Relaxed crystal structures

Li3FeSb2 (I-42d), relaxed in r2SCAN:
{"group": "I-42d", "cell": {"a": 6.411, "c": 12.585}, "sites": [["Fe", "4a", 0, 0, 0], ["Li", "4b", 0, 0, 0.5], ["Li", "8c", 0, 0, 0.2604], ["Sb", "8d", 0.2191, 0.25, 0.125]]}

Zr2FeSb2 (Pmn21), relaxed in r2SCAN:
{"group": "Pmn2_1", "cell": {"a": 4.287, "b": 6.805, "c": 7.373}, "sites": [["Zr", "2a", 0, 0.7484, 0.72], ["Zr", "2a", 0, 0.2495, 0.7622], ["Fe", "2a", 0, 0.899, 0.0683], ["Sb", "2a", 0, 0.0133, 0.4014], ["Sb", "2a", 0, 0.5165, 0.0769]]}

HfFeSb (Pnma), relaxed in r2SCAN:
{"group": "Pnma", "cell": {"a": 6.774, "b": 4.377, "c": 7.316}, "sites": [["Hf", "4c", -0.0082, 0.25, 0.7239], ["Fe", "4c", 0.146, 0.25, 0.0705], ["Sb", "4c", 0.2648, 0.25, 0.4054]]}

ScFeSb (Pnma), relaxed in r2SCAN:
{"group": "Pnma", "cell": {"a": 7.072, "b": 4.302, "c": 7.551}, "sites": [["Sc", "4c", 0.0043, 0.25, 0.7223], ["Fe", "4c", 0.1404, 0.25, 0.0708], ["Sb", "4c", 0.2563, 0.25, 0.4015]]}

Mg2FeSb2 (I-42d), relaxed in r2SCAN:
{"group": "I-42d", "cell": {"a": 6.524, "c": 12.899}, "sites": [["Fe", "4a", 0, 0, 0], ["Mg", "8c", 0, 0, 0.2638], ["Sb", "8d", 0.2241, 0.25, 0.125]]}

FeCu3Sb2 (I-42d), relaxed in r2SCAN:
{"group": "I-42d", "cell": {"a": 6.087, "c": 11.875}, "sites": [["Fe", "4a", 0, 0, 0], ["Cu", "4b", 0, 0, 0.5], ["Cu", "8c", 0, 0, 0.2523], ["Sb", "8d", 0.2452, 0.25, 0.125]]}
